Relaxed structures from a DFT study of the Σ13 (431)[-111] symmetric tilt grain boundary in CsCl-type RhAl

They can include metastable forms and reference structures, such as a clean host or a free molecule. Learned potentials proposed many of the starting structures, and made any amorphous part.

One form of the boundary (42 Al and 42 Rh atoms), relaxed in r2SCAN:
84
Lattice="5.159 0 0 -1.7197 8.7686 0 0 0 25.2287" pbc="T T T"
Al 0.854 8.415 0.098
Rh 3.438 8.416 0.09
Rh 1.756 2.02 0.618
Al 4.319 2.022 0.658
Al 0.889 4.431 1.289
Rh 3.462 4.424 1.258
Rh -0.029 6.747 1.923
Al 2.56 6.717 1.964
Al 0.84 0.319 2.402
Rh 3.442 0.318 2.397
Rh 0.052 2.716 2.857
Al 2.638 2.748 2.908
Rh 1.694 5.008 3.675
Al -0.895 5.019 3.913
Al 0.794 7.387 4.338
Rh 3.39 7.425 4.282
Rh 1.701 1.131 4.547
Al 4.277 1.194 4.653
Al 2.504 3.299 5.532
Rh -0.048 3.334 5.557
Al 2.466 6.127 6.395
Rh 1.67 8.54 6.412
Al -0.92 8.612 6.405
Rh -0.13 6.259 6.759
Al 0.838 4.08 7.635
Rh 3.372 4.096 7.643
Al 4.291 1.753 7.771
Rh 1.702 1.673 7.993
Al 0.772 8.035 8.618
Rh 3.376 8.078 8.653
Al -0.884 5.77 9.202
Rh 1.679 5.765 9.248
Al 2.54 3.338 9.829
Rh -0.019 3.338 9.865
Al 0.842 1.002 10.311
Rh 3.419 1.009 10.362
Rh -0.039 7.428 10.962
Al 2.552 7.433 10.966
Al 0.832 5.046 11.545
Rh 3.414 5.042 11.551
Rh 1.712 2.674 12.167
Al 4.273 2.67 12.162
Rh 0.001 0.352 12.705
Al 2.585 0.354 12.712
Rh 1.683 6.749 13.233
Al -0.88 6.746 13.272
Rh -0.022 4.345 13.872
Al 2.55 4.338 13.903
Rh 3.468 2.021 14.538
Al 0.88 2.052 14.578
Al 2.599 8.449 15.016
Rh -0.003 8.45 15.011
Al 0.801 6.021 15.522
Rh 3.387 6.052 15.471
Rh 1.746 3.761 16.289
Al 4.334 3.75 16.527
Rh 0.05 1.343 16.896
Al 2.646 1.382 16.952
Rh 1.738 7.638 17.161
Al -0.838 7.574 17.267
Al 0.936 5.47 18.146
Rh 3.487 5.435 18.171
Rh 1.77 0.228 19.027
Al 4.359 0.157 19.019
Al 0.973 2.642 19.01
Rh 3.569 2.509 19.373
Al 2.602 4.689 20.249
Rh 0.068 4.673 20.258
Al -0.852 7.015 20.385
Rh 1.738 7.096 20.607
Al 2.667 0.733 21.232
Rh 0.063 0.691 21.268
Al 4.323 2.999 21.817
Rh 1.76 3.004 21.862
Al 0.899 5.43 22.443
Rh 3.459 5.431 22.479
Al 2.597 7.766 22.925
Rh 0.02 7.76 22.977
Al 0.887 1.336 23.58
Rh 3.478 1.34 23.576
Rh 0.026 3.726 24.166
Al 2.608 3.722 24.159
Al -0.834 6.099 24.776
Rh 1.728 6.094 24.781

One form of the boundary (42 Al and 42 Rh atoms), relaxed in r2SCAN:
84
Lattice="5.159 0 0 -1.7197 8.7686 0 0 0 25.3238" pbc="T T T"
Al 1.705 0.807 0.034
Rh 4.28 0.808 0.042
Rh 0.839 3.179 0.629
Al 3.421 3.182 0.62
Al -0.005 5.541 1.242
Rh 2.565 5.548 1.209
Rh -0.854 7.888 1.732
Al 1.706 7.893 1.775
Al -0.012 1.504 2.393
Rh 2.555 1.507 2.379
Rh 4.252 3.839 2.919
Al 1.656 3.807 2.959
Rh 0.853 6.215 3.548
Al 3.423 6.239 3.594
Rh 2.539 8.6 4.021
Al -0.026 8.611 4.072
Rh 0.802 2.099 4.795
Al 3.394 1.995 4.983
Rh 2.545 4.395 5.178
Al -0.078 4.455 5.176
Rh -0.907 7.144 5.824
Al 1.645 7.412 5.992
Al 1.683 2.879 7.232
Al 3.415 5.325 7.196
Rh 0.848 5.351 7.195
Rh 4.264 2.896 7.268
Al -0.016 0.412 7.483
Rh 2.546 0.467 7.918
Rh -0.832 6.992 8.743
Al 1.767 7.027 8.717
Al -0.04 4.534 9.287
Rh 2.568 4.531 9.305
Al 3.418 2.157 9.613
Rh 0.821 2.203 9.68
Al 0.025 8.68 10.324
Rh 2.596 8.659 10.377
Rh 0.881 6.263 11.007
Al 3.454 6.275 10.971
Al 1.695 3.868 11.547
Rh 4.289 3.88 11.561
Al 0.014 1.556 12.076
Rh 2.577 1.554 12.072
Rh -0.841 7.96 12.704
Al 1.734 7.961 12.696
Al 0.018 5.587 13.282
Rh 2.6 5.59 13.291
Rh 0.875 3.221 13.871
Al 3.445 3.227 13.904
Al 1.733 0.876 14.437
Rh 4.294 0.881 14.394
Rh 0.884 7.262 15.041
Al 3.452 7.265 15.055
Rh -0.813 4.93 15.581
Al 1.783 4.962 15.621
Rh 2.586 2.553 16.21
Al 0.016 2.53 16.256
Rh 0.9 0.169 16.683
Al 3.465 0.158 16.734
Rh 2.637 6.669 17.457
Al 0.045 6.774 17.645
Al 3.517 4.313 17.838
Rh 0.895 4.374 17.84
Rh 4.346 1.624 18.486
Al 1.794 1.357 18.654
Al 0.024 3.443 19.858
Rh 2.591 3.418 19.857
Rh -0.824 5.872 19.93
Al 1.756 5.889 19.894
Al 3.455 8.357 20.145
Rh 0.893 8.301 20.58
Al 1.673 1.742 21.379
Rh 4.272 1.776 21.405
Al 3.479 4.235 21.949
Rh 0.871 4.238 21.967
Al 0.021 6.611 22.275
Rh 2.619 6.566 22.342
Rh 0.844 0.109 23.039
Al 3.415 0.089 22.985
Al -0.014 2.494 23.633
Rh 2.559 2.506 23.669
Rh -0.849 4.888 24.223
Al 1.744 4.901 24.209
Rh 0.862 7.214 24.734
Al 3.425 7.212 24.738

One form of the boundary (46 Al and 46 Rh atoms), relaxed in r2SCAN:
92
Lattice="5.159 0 0 -1.7197 8.7686 0 0 0 27.6192" pbc="T T T"
Al -0.533 8.346 0.117
Rh 2.044 8.336 0.119
Rh 0.316 1.927 0.688
Al 2.894 1.927 0.686
Al -0.555 4.284 1.274
Rh 2.021 4.294 1.284
Al 1.16 6.649 1.861
Rh 3.745 6.644 1.858
Rh 2.034 0.238 2.433
Al 4.61 0.241 2.447
Al 1.171 2.608 3.03
Rh 3.757 2.608 3.008
Rh 0.273 4.969 3.621
Al 2.868 4.963 3.623
Al -0.587 7.32 4.228
Rh 2.006 7.313 4.177
Rh 0.328 0.928 4.716
Al 2.904 0.923 4.774
Rh 2.022 3.295 5.34
Al -0.537 3.311 5.469
Al 1.024 5.569 5.983
Rh 3.624 5.611 5.992
Rh 0.212 8.004 6.476
Al 2.803 8.048 6.551
Al 1.312 1.589 7.04
Rh 3.901 1.59 6.988
Al 2.479 4.007 7.967
Rh 1.662 6.405 8.185
Al -0.924 6.452 8.227
Rh -0.2 4.052 8.468
Al 0.306 1.782 9.361
Rh 2.872 1.875 9.356
Al 2.249 8.28 9.703
Rh -0.304 8.22 9.829
Al 0.581 5.782 10.384
Rh 3.168 5.823 10.455
Al 3.946 3.505 10.912
Rh 1.341 3.494 11.052
Al 2.226 1.111 11.612
Rh 4.807 1.088 11.624
Al -1.159 7.509 12.116
Rh 1.414 7.513 12.174
Al 2.264 5.158 12.741
Rh -0.319 5.165 12.774
Al 0.538 2.804 13.32
Rh 3.126 2.797 13.341
Rh 1.395 0.432 13.929
Al 3.972 0.423 13.927
Al 0.546 6.842 14.495
Rh 3.123 6.842 14.497
Rh 1.419 4.475 15.093
Al 3.994 4.484 15.084
Rh -0.306 2.124 15.667
Al 2.279 2.12 15.671
Rh 1.405 8.53 16.242
Al -1.17 8.528 16.256
Rh -0.317 6.16 16.818
Al 2.269 6.16 16.839
Al 0.571 3.805 17.432
Rh 3.166 3.799 17.431
Al 4.026 1.448 18.038
Rh 1.433 1.455 17.987
Rh 3.112 7.84 18.525
Al 0.536 7.846 18.583
Rh 1.417 5.474 19.149
Al 3.976 5.458 19.279
Rh -0.185 3.157 19.802
Al 2.415 3.2 19.793
Rh 3.227 0.765 20.285
Al 0.636 0.72 20.361
Rh -0.461 7.179 20.798
Al 2.127 7.179 20.85
Al 0.961 4.761 21.776
Al 4.363 2.316 22.036
Rh 1.777 2.364 21.995
Rh 3.64 4.717 22.278
Rh 0.567 6.893 23.165
Al 3.134 6.987 23.17
Al 1.19 0.489 23.513
Rh 3.744 0.548 23.639
Al 2.858 2.986 24.193
Rh 0.272 2.946 24.265
Al -0.506 5.264 24.722
Rh 2.098 5.274 24.861
Rh -1.368 7.68 25.433
Al 1.213 7.658 25.421
Al 4.599 1.26 25.926
Rh 2.026 1.255 25.984
Al 1.176 3.611 26.55
Rh 3.758 3.604 26.583
Al 2.901 5.964 27.129
Rh 0.314 5.972 27.15

One form of the boundary (44 Al and 44 Rh atoms), relaxed in r2SCAN:
88
Lattice="5.159 0 0 -1.7197 8.7686 0 0 0 26.4313" pbc="T T T"
Rh -1.239 8.091 0.004
Al 1.345 8.083 0.001
Rh 2.218 1.674 0.596
Al 4.791 1.69 0.626
Al 1.362 4.04 1.188
Rh 3.94 4.05 1.155
Rh 0.503 6.418 1.744
Al 3.093 6.406 1.825
Al -0.421 8.738 2.337
Rh 2.17 8.743 2.331
Rh 0.433 2.374 2.901
Al 3.039 2.396 3.018
Rh 2.295 4.706 3.441
Al -0.275 4.685 3.508
Rh -1.227 7.059 4.165
Al 1.334 7.147 4.288
Rh 1.966 0.734 4.576
Al 4.541 0.671 4.584
Al 3.498 5.114 5.704
Rh 0.908 5.162 5.744
Al 1.925 2.818 5.994
Rh 4.524 2.678 6.091
Al 0.511 0.32 6.848
Rh 3.069 0.299 6.919
Rh -0.574 6.759 7.449
Al 2.03 6.78 7.363
Al 0.254 4.341 7.965
Rh 2.848 4.381 7.972
Al 3.795 2.035 8.486
Rh 1.205 2.049 8.565
Al 0.368 8.435 9.148
Rh 2.951 8.441 9.202
Al 3.778 6.081 9.71
Rh 1.206 6.061 9.751
Rh -0.538 3.719 10.312
Al 2.051 3.713 10.316
Al 0.36 1.361 10.879
Rh 2.939 1.362 10.896
Rh -0.496 7.758 11.491
Al 2.079 7.757 11.487
Al 0.351 5.402 12.066
Rh 2.932 5.401 12.069
Rh 1.206 3.04 12.641
Al 3.79 3.037 12.661
Al 2.095 0.685 13.217
Rh 4.678 0.677 13.22
Al -1.352 7.078 13.842
Rh 1.221 7.094 13.812
Rh -0.501 4.719 14.371
Al 2.078 4.728 14.404
Al 0.346 2.362 15.041
Rh 2.937 2.351 14.96
Rh 1.27 0.026 15.546
Al 3.86 0.031 15.552
Rh 3.007 6.395 16.117
Al 0.4 6.373 16.234
Rh 1.144 4.063 16.657
Al 3.714 4.084 16.724
Rh 4.666 1.709 17.381
Al 2.106 1.622 17.504
Rh 1.474 8.034 17.792
Al -1.102 8.097 17.8
Al -0.059 3.654 18.92
Rh 2.531 3.607 18.96
Al 1.514 5.95 19.21
Rh -1.085 6.09 19.307
Al 2.928 8.449 20.064
Rh 0.37 8.47 20.134
Al 1.409 1.989 20.578
Rh 4.013 2.01 20.665
Rh 0.592 4.387 21.188
Al 3.185 4.427 21.181
Al -0.356 6.734 21.701
Rh 2.234 6.72 21.781
Rh 0.488 0.327 22.417
Al 3.071 0.334 22.364
Al -0.338 2.687 22.925
Rh 2.233 2.707 22.966
Rh 3.978 5.049 23.528
Al 1.388 5.056 23.532
Rh 0.5 7.407 24.112
Al 3.079 7.408 24.095
Al 1.36 1.012 24.702
Rh 3.935 1.011 24.707
Rh 0.507 3.368 25.284
Al 3.088 3.366 25.281
Al -0.351 5.732 25.877
Rh 2.233 5.729 25.857

One form of the boundary (82 Al and 82 Rh atoms), relaxed in r2SCAN:
164
Lattice="10.318 0 0 3.4393 8.7686 0 0 0 24.8394" pbc="T T T"
Al 1.736 0.303 0.132
Rh 9.454 0.293 0.129
Rh 4.305 0.299 0.155
Al 6.865 0.303 0.157
Al 3.441 2.648 0.709
Rh 5.996 2.642 0.725
Al 8.562 2.629 0.743
Rh 11.155 2.653 0.727
Rh 2.58 4.995 1.253
Al 5.169 4.996 1.292
Rh 7.74 5.007 1.279
Al 10.306 5.019 1.329
Rh 4.301 7.358 1.748
Al 11.997 7.371 1.803
Al 6.909 7.406 1.904
Rh 9.454 7.398 1.9
Rh 2.58 1.004 2.481
Rh 7.686 0.976 2.515
Al 10.312 1.01 2.511
Al 5.161 0.915 2.712
Al 1.666 3.288 3.046
Rh 4.277 3.293 3.019
Rh 9.429 3.307 3.039
Al 6.833 3.262 3.063
Al 3.44 5.746 3.592
Rh 6.01 5.712 3.554
Rh 11.184 5.747 3.577
Al 8.615 5.784 3.634
Al 5.083 8.029 3.947
Rh 12.852 8.052 3.945
Rh 7.643 8.011 4.34
Al 10.331 7.93 4.828
Rh 0.833 1.511 5.058
Rh 5.986 1.625 5.147
Al 3.42 1.621 5.218
Al 8.564 1.644 5.213
Rh 2.553 4.064 5.179
Al 5.137 4.076 5.183
Rh 7.718 4.108 5.199
Al 10.304 4.074 5.189
Al 5.198 8.189 6.402
Rh 12.879 8.159 6.392
Al 8.558 6.153 6.515
Al 3.428 5.834 6.708
Rh 6.009 5.828 6.742
Rh 11.127 5.87 6.697
Rh 4.262 3.33 7.333
Al 6.804 3.331 7.321
Al 1.645 3.406 7.334
Rh 9.416 3.397 7.338
Al 5.14 0.894 7.552
Rh 7.675 1.062 7.849
Al 10.312 1.118 7.832
Rh 2.57 1.109 7.929
Al 6.902 7.496 8.454
Rh 9.425 7.474 8.508
Al 11.97 7.459 8.511
Rh 4.304 7.457 8.569
Al 5.165 5.094 9.017
Rh 7.726 5.112 9.031
Al 10.295 5.132 8.985
Rh 2.578 5.101 9.068
Rh 5.98 2.736 9.638
Al 8.544 2.724 9.607
Rh 11.14 2.77 9.647
Al 3.435 2.753 9.655
Al 1.722 0.396 10.221
Rh 4.299 0.392 10.219
Al 6.859 0.389 10.191
Rh 9.449 0.384 10.216
Al 3.441 6.781 10.826
Rh 6.028 6.792 10.83
Al 8.597 6.797 10.782
Rh 11.192 6.785 10.834
Rh 4.298 4.434 11.399
Al 6.876 4.437 11.359
Rh 9.44 4.445 11.363
Al 12.035 4.439 11.378
Rh 7.715 2.07 11.942
Al 10.308 2.088 11.923
Rh 2.58 2.073 11.951
Al 5.152 2.058 11.994
Rh 4.303 8.475 12.549
Al 6.892 8.466 12.577
Rh 9.453 8.469 12.575
Al 12.021 8.466 12.552
Rh 2.603 6.116 13.147
Rh 7.761 6.127 13.145
Al 10.317 6.121 13.129
Al 5.195 6.14 13.162
Al 3.451 3.749 13.749
Rh 6.017 3.762 13.699
Al 8.589 3.772 13.712
Rh 11.177 3.774 13.673
Al 1.76 1.398 14.223
Rh 9.456 1.41 14.168
Rh 4.304 1.37 14.32
Al 6.848 1.362 14.323
Al 3.446 7.758 14.931
Rh 6.072 7.792 14.935
Rh 11.178 7.765 14.9
Al 8.597 7.853 15.132
Rh 9.48 5.476 15.438
Rh 4.328 5.461 15.458
Al 6.924 5.507 15.483
Al 12.091 5.48 15.465
Rh 2.574 3.022 15.997
Al 10.317 3.022 16.012
Rh 7.747 3.056 15.974
Al 5.142 2.985 16.054
Rh 0.906 0.717 16.364
Al 8.674 0.74 16.366
Rh 6.114 0.757 16.76
Al 3.427 0.838 17.248
Rh 12.924 7.257 17.478
Al 3.454 4.695 17.608
Rh 6.039 4.66 17.619
Al 8.621 4.692 17.603
Rh 11.204 4.705 17.599
Al 5.194 7.124 17.632
Rh 7.771 7.143 17.566
Al 10.337 7.147 17.637
Rh 0.879 0.61 18.812
Al 8.56 0.58 18.822
Al 5.199 2.616 18.935
Rh 2.63 2.898 19.116
Al 10.329 2.935 19.127
Rh 7.748 2.941 19.162
Al 6.953 5.438 19.741
Rh 4.341 5.371 19.757
Rh 9.495 5.439 19.753
Al 12.112 5.363 19.754
Al 8.617 7.874 19.972
Al 3.446 7.651 20.251
Rh 6.082 7.707 20.269
Rh 11.187 7.66 20.349
Al 1.787 1.309 20.931
Rh 4.332 1.295 20.927
Al 6.855 1.273 20.874
Rh 9.454 1.312 20.989
Al 3.462 3.636 21.405
Al 8.592 3.675 21.437
Rh 6.032 3.656 21.45
Rh 11.179 3.668 21.488
Al 5.214 6.045 22.027
Rh 2.618 5.999 22.067
Rh 7.778 6.033 22.058
Al 10.323 6.016 22.075
Rh 4.308 8.385 22.636
Al 6.898 8.38 22.611
Rh 9.458 8.377 22.639
Al 12.035 8.373 22.64
Al 5.16 1.971 23.202
Rh 7.73 1.977 23.249
Al 10.316 1.987 23.246
Rh 2.565 1.984 23.254
Al 1.723 4.33 23.798
Rh 4.317 4.324 23.782
Al 6.881 4.332 23.779
Rh 9.459 4.335 23.818
Al 3.449 6.68 24.343
Rh 6.043 6.698 24.362
Al 8.605 6.71 24.414
Rh 11.177 6.696 24.371

The cleaved cell (42 Al and 42 Rh atoms), relaxed in r2SCAN:
84
Lattice="5.159 0 0 -1.7197 8.7686 0 0 0 38.2287" pbc="T T F"
Rh -0.017 2.275 7.134
Al 2.565 2.3 7.078
Al -0.933 8.731 7.512
Rh 1.642 8.74 7.672
Al 2.533 6.396 8.059
Rh -0.068 6.441 8.232
Al 0.801 4.097 8.583
Rh 3.371 4.069 8.722
Al 4.254 1.689 9.318
Rh 1.676 1.705 9.388
Al 0.804 8.094 9.885
Rh 3.385 8.117 9.941
Al -0.891 5.736 10.447
Rh 1.695 5.729 10.495
Al 2.56 3.396 11.031
Rh -0.021 3.381 11.086
Al 0.825 1.023 11.657
Rh 3.403 1.029 11.67
Rh -0.035 7.429 12.22
Al 2.548 7.428 12.213
Al 0.831 5.057 12.809
Rh 3.416 5.057 12.813
Rh 1.71 2.702 13.425
Al 4.28 2.7 13.411
Rh -0.009 0.363 13.981
Al 2.573 0.364 13.997
Al -0.878 6.761 14.534
Rh 1.684 6.764 14.496
Rh -0.023 4.362 15.139
Al 2.551 4.358 15.166
Rh 3.466 2.039 15.799
Al 0.879 2.068 15.834
Rh -0.006 8.465 16.282
Al 2.595 8.465 16.291
Rh 3.387 6.071 16.735
Al 0.802 6.04 16.784
Rh 1.745 3.776 17.548
Al 4.334 3.767 17.781
Rh 0.049 1.363 18.159
Al 2.645 1.399 18.217
Rh 1.738 7.652 18.433
Al -0.837 7.589 18.54
Rh 3.487 5.446 19.428
Al 0.935 5.477 19.402
Al 4.361 0.183 20.285
Rh 1.771 0.251 20.295
Al 0.974 2.658 20.281
Rh 3.57 2.529 20.638
Rh 0.07 4.694 21.514
Al 2.601 4.71 21.506
Al -0.851 7.036 21.64
Rh 1.74 7.122 21.866
Rh 0.063 0.721 22.534
Al 2.67 0.761 22.502
Rh 1.762 3.028 23.123
Al 4.325 3.027 23.08
Al 0.898 5.456 23.695
Rh 3.462 5.454 23.725
Rh 0.018 7.794 24.224
Al 2.597 7.795 24.187
Rh 3.479 1.381 24.85
Al 0.893 1.377 24.861
Rh 0.026 3.747 25.425
Al 2.603 3.743 25.421
Al -0.846 6.114 26.015
Rh 1.731 6.11 26.008
Al 0.858 8.461 26.557
Rh 3.441 8.468 26.563
Rh 1.744 2.065 27.161
Al 4.329 2.078 27.212
Rh 3.46 4.413 27.738
Al 0.873 4.419 27.785
Rh -0.01 6.798 28.292
Al 2.567 6.775 28.345
Rh 3.436 0.383 28.842
Al 0.854 0.365 28.91
Rh -0.023 2.751 29.516
Al 2.568 2.779 29.653
Rh 1.695 5.122 30.001
Al -0.863 5.078 30.172
Rh 3.402 7.42 30.563
Al 0.828 7.413 30.717
Rh 1.745 0.954 31.095
Al 4.324 0.979 31.151

The cleaved cell (42 Al and 42 Rh atoms), relaxed in r2SCAN:
84
Lattice="5.159 0 0 -1.7197 8.7686 0 0 0 38.2287" pbc="T T F"
Rh 1.709 0.621 7.132
Al 4.291 0.643 7.077
Al 0.79 7.075 7.512
Rh 3.365 7.081 7.673
Al -0.9 4.742 8.056
Rh 1.658 4.79 8.235
Al 2.526 2.446 8.576
Rh -0.063 2.418 8.719
Al 0.819 0.032 9.313
Rh 3.398 0.052 9.388
Al 2.528 6.439 9.889
Rh -0.047 6.461 9.953
Al 0.834 4.082 10.446
Rh 3.421 4.077 10.502
Al 4.285 1.746 11.022
Rh 1.701 1.733 11.083
Al 0.826 8.137 11.652
Rh 3.402 8.141 11.665
Al -0.892 5.766 12.227
Rh 1.695 5.765 12.245
Rh -0.014 3.411 12.829
Al 2.561 3.408 12.809
Al 0.849 1.058 13.387
Rh 3.429 1.06 13.409
Rh -0.027 7.465 13.967
Al 2.563 7.467 13.971
Al 0.836 5.088 14.575
Rh 3.421 5.087 14.565
Rh 1.715 2.731 15.167
Al 4.287 2.729 15.172
Rh 0.006 0.396 15.725
Al 2.587 0.399 15.746
Rh 1.691 6.796 16.243
Al -0.87 6.792 16.29
Rh -0.017 4.391 16.89
Al 2.555 4.385 16.926
Rh 3.471 2.07 17.546
Al 0.884 2.101 17.595
Rh 0.001 8.498 18.026
Al 2.604 8.498 18.04
Al 0.807 6.068 18.539
Rh 3.393 6.1 18.486
Rh 1.749 3.807 19.304
Al 4.336 3.803 19.566
Rh 0.051 1.395 19.913
Al 2.646 1.431 19.971
Rh 1.74 7.684 20.176
Al -0.835 7.629 20.276
Al 0.937 5.515 21.164
Rh 3.485 5.506 21.193
Al 4.361 0.198 22.033
Rh 1.772 0.267 22.042
Al 0.973 2.668 22.063
Rh 3.57 2.552 22.371
Rh 0.067 4.715 23.265
Al 2.603 4.731 23.262
Al -0.852 7.06 23.413
Rh 1.739 7.138 23.607
Rh 0.055 0.74 24.274
Al 2.664 0.776 24.251
Al 4.323 3.049 24.839
Rh 1.765 3.047 24.861
Al 0.898 5.468 25.458
Rh 3.462 5.473 25.476
Al 2.588 7.807 25.942
Rh 0.017 7.802 25.966
Al 0.878 1.389 26.587
Rh 3.459 1.397 26.585
Rh 0.025 3.766 27.166
Al 2.607 3.779 27.197
Al -0.841 6.13 27.792
Rh 1.736 6.126 27.758
Al 0.843 8.469 28.32
Rh 3.43 8.49 28.278
Rh 1.724 2.085 28.851
Al 4.305 2.068 28.915
Rh 3.417 4.453 29.518
Al 0.846 4.479 29.64
Rh -0.027 6.827 30.012
Al 2.577 6.778 30.168
Rh 3.403 0.351 30.553
Al 0.827 0.356 30.694
Rh 0.028 2.661 31.102
Al 2.611 2.68 31.151
